Relaxed structures: Pm-3m TmMg(111) on R-3c InF3(0001)

2 cells of TmMg(111) on 2 of InF3(0001), with [10-1] along [11-20]; the film is strained by −3.8% and −3.8% in the plane and +1.3% along its normal. The learned potential PET-MAD placed the film on the substrate, for up to three pairs of terminations. DFT then relaxed up to 6 Å on each side of the interface, with the rest of the substrate held and the rest of the film rigid, and the same atoms of each slab alone.

The interface (48 F, 16 In, 12 Mg and 12 Tm atoms), relaxed in r2SCAN+rVV10:
88
Lattice="-2.5413 4.4017 0 -7.6241 -4.4017 0 0 0 46.08" pbc="T T F"
F -7.574 -0.059 7.11
F -2.084 1.088 7.212
F -2.796 3.577 7.216
F -5.333 1.786 7.349
F -6.876 -2.542 7.369
F -4.351 -0.766 7.526
In -8.661 -1.655 7.962
In -4.901 -2.673 8.116
In -2.245 -0.776 8.06
F -8.604 -0.086 9.463
F -0.878 1.467 9.621
F -3.448 3.019 9.609
F -5.869 -1.537 9.65
F -6.116 1.396 9.728
F -3.274 -0.027 9.756
In -5.061 -0.015 10.834
In -0.014 0.021 10.879
F -6.756 -2.97 12.082
F -4.277 -1.467 12.082
F -6.756 0.036 12.082
F -1.673 0.036 12.082
F -4.215 1.431 12.082
F -1.736 2.934 12.082
In -5.083 -2.934 13.317
In -2.541 1.467 13.317
F -5.951 -1.503 14.552
F -8.43 0 14.552
F -3.347 0 14.552
F -5.951 1.503 14.552
F -0.868 1.503 14.552
F -3.409 2.898 14.552
In -7.624 -1.467 15.787
In -2.541 -1.467 15.787
F -6.819 -2.934 17.022
F -9.297 -1.431 17.022
F -4.215 -1.431 17.022
F -6.756 -0.036 17.022
F -1.673 -0.036 17.022
F -4.277 1.467 17.022
In -5.083 0 18.257
In 0 0 18.257
F -5.888 -1.467 19.492
F -8.492 0.036 19.492
F -3.409 0.036 19.492
F -5.951 1.431 19.492
F -0.868 1.431 19.492
F -3.347 2.934 19.492
In -7.643 1.446 20.723
In -2.538 1.468 20.686
F -1.697 -0.052 21.818
F -4.229 1.381 21.923
F -1.664 2.816 22.013
F -6.744 -2.916 22.057
F -4.297 -1.552 22.051
F -6.89 0.042 22.114
In -5.043 2.894 23.035
In -7.661 -1.515 23.265
F -3.246 3.198 24.154
F -3.067 0.108 24.322
F -6.23 -1.559 24.81
F -8.428 -0.307 24.827
F -8.392 -2.923 25.019
F -5.358 2.079 24.966
Tm -1.609 -0.385 25.834
Tm -7.646 -1.394 26.494
In -4.783 0.446 26.517
Mg -4.767 -2.639 27.784
Mg -2.638 1.704 28.192
Tm -7.469 -4.089 29.099
Tm -5.267 0.027 29.287
Mg -2.476 -1.284 29.949
Mg -7.75 -1.327 30.327
Tm -5.066 -2.747 31.309
Tm -2.604 1.587 31.393
Mg -7.652 -4.25 32.399
Mg -5.111 0.151 32.399
Tm -7.652 -1.316 33.492
Tm -2.57 -1.316 33.492
Mg -5.107 -2.783 34.583
Mg -2.566 1.619 34.583
Tm -7.649 -4.25 35.762
Tm -5.108 0.151 35.762
Mg -7.647 -1.316 36.931
Mg -2.564 -1.316 36.931
Tm -5.106 -2.784 37.832
Tm -2.565 1.617 37.832
Mg -7.648 -4.25 38.92
Mg -5.106 0.151 38.92

The strained slab of Pm-3m TmMg(111) alone (12 Mg and 12 Tm atoms), relaxed in r2SCAN+rVV10:
24
Lattice="-2.5413 4.4017 0 -7.6241 -4.4017 0 0 0 25.6" pbc="T T F"
Tm -7.688 -1.458 6.951
Tm -2.605 -1.458 6.951
Mg -5.123 -2.912 8.049
Mg -2.582 1.489 8.049
Tm -5.133 0.017 9.051
Tm -0.05 0.017 9.051
Mg -7.677 -1.452 10.172
Mg -2.594 -1.452 10.172
Tm -5.117 -2.908 11.307
Tm -2.575 1.493 11.307
Mg -5.114 0.027 12.336
Mg -0.032 0.027 12.336
Tm -7.656 -1.44 13.428
Tm -2.573 -1.44 13.428
Mg -5.11 -2.907 14.519
Mg -2.569 1.495 14.519
Tm -5.111 0.027 15.698
Tm -0.029 0.027 15.698
Mg -7.65 -1.44 16.868
Mg -2.568 -1.44 16.868
Tm -5.11 -2.908 17.768
Tm -2.568 1.493 17.768
Mg -5.11 0.027 18.857
Mg -0.027 0.027 18.857

The interface (48 F, 16 In, 12 Mg and 12 Tm atoms), relaxed in r2SCAN+rVV10:
88
Lattice="-2.5413 4.4017 0 -7.6241 -4.4017 0 0 0 44.8" pbc="T T F"
F -7.574 -0.059 6.609
F -2.084 1.088 6.71
F -2.796 3.577 6.715
F -5.333 1.786 6.848
F -6.876 -2.542 6.868
F -4.351 -0.766 7.024
In -8.661 -1.655 7.46
In -4.901 -2.673 7.615
In -2.245 -0.776 7.558
F -8.604 -0.086 8.961
F -5.869 -1.537 9.149
F -0.878 1.467 9.12
F -3.448 3.019 9.108
F -6.116 1.396 9.226
F -3.274 -0.027 9.254
In -5.061 -0.015 10.333
In -0.014 0.021 10.378
F -6.756 -2.97 11.58
F -4.277 -1.467 11.58
F -6.756 0.036 11.58
F -1.673 0.036 11.58
F -4.215 1.431 11.58
F -1.736 2.934 11.58
In -5.083 -2.934 12.815
In -2.541 1.467 12.815
F -5.951 -1.503 14.05
F -8.43 0 14.05
F -3.347 0 14.05
F -5.951 1.503 14.05
F -0.868 1.503 14.05
F -3.409 2.898 14.05
In -7.624 -1.467 15.286
In -2.541 -1.467 15.286
F -6.819 -2.934 16.521
F -9.297 -1.431 16.521
F -4.215 -1.431 16.521
F -6.756 -0.036 16.521
F -1.673 -0.036 16.521
F -4.277 1.467 16.521
In -5.083 0 17.756
In 0 0 17.756
F -5.888 -1.467 18.991
F -8.492 0.036 18.991
F -3.409 0.036 18.991
F -5.951 1.431 18.991
F -0.868 1.431 18.991
F -3.347 2.934 18.991
In -2.543 1.477 20.153
In -7.618 1.464 20.28
F -6.831 -2.591 21.253
F -4.053 -1.464 21.409
F -4.237 1.496 21.373
F -1.894 2.996 21.377
F -1.49 0.261 21.509
F -7.26 0.471 22.256
In -4.857 3.063 22.562
In -8.143 -2.125 22.886
F -3.058 0.227 23.635
F -5.409 1.495 23.936
F -3.347 2.952 24.007
Tm -7.188 0.426 24.429
F -6.718 -3.732 24.567
Mg -3.661 1.359 25.043
F -1.749 1.189 25.865
Mg -7.378 -2.759 26.106
F -7.925 -0.864 26.102
In -4.58 -1.236 26.187
Tm -2.187 -0.081 27.552
Mg -8.814 -0.735 27.907
Mg -5.426 -1.993 28.681
Tm -5.076 1.154 29.103
Tm -7.895 -3.28 29.851
Mg -7.643 -0.234 30.636
Mg -2.8 -0.418 30.751
Tm -5.279 -1.818 31.781
Tm -2.738 2.584 31.781
Mg -7.821 -3.285 32.873
Mg -5.279 1.116 32.873
Tm -7.818 -0.35 33.969
Tm -2.735 -0.35 33.969
Mg -5.274 -1.815 35.162
Mg -2.733 2.587 35.162
Tm -7.817 -3.284 36.287
Tm -5.276 1.117 36.287
Mg -7.813 -0.348 37.252
Mg -2.73 -0.348 37.252
Tm -5.273 -1.815 38.464
Tm -2.731 2.587 38.464

The strained slab of Pm-3m TmMg(111) alone (12 Mg and 12 Tm atoms), relaxed in r2SCAN+rVV10:
24
Lattice="-2.5413 4.4017 0 -7.6241 -4.4017 0 0 0 25.6" pbc="T T F"
Mg -7.58 -2.165 6.828
Mg -5.039 2.237 6.828
Tm -7.579 0.771 8.04
Tm -2.496 0.771 8.04
Mg -5.027 -0.69 8.783
Mg -2.486 3.712 8.783
Tm -7.572 -2.16 9.972
Tm -5.031 2.242 9.972
Mg -7.567 0.778 11.177
Mg -2.484 0.778 11.177
Tm -5.025 -0.688 12.171
Tm -2.484 3.714 12.171
Mg -7.566 -2.155 13.263
Mg -5.025 2.246 13.263
Tm -7.564 0.78 14.36
Tm -2.481 0.78 14.36
Mg -5.019 -0.685 15.552
Mg -2.478 3.717 15.552
Tm -7.563 -2.154 16.677
Tm -5.021 2.247 16.677
Mg -7.558 0.782 17.642
Mg -2.476 0.782 17.642
Tm -5.018 -0.685 18.855
Tm -2.477 3.717 18.855
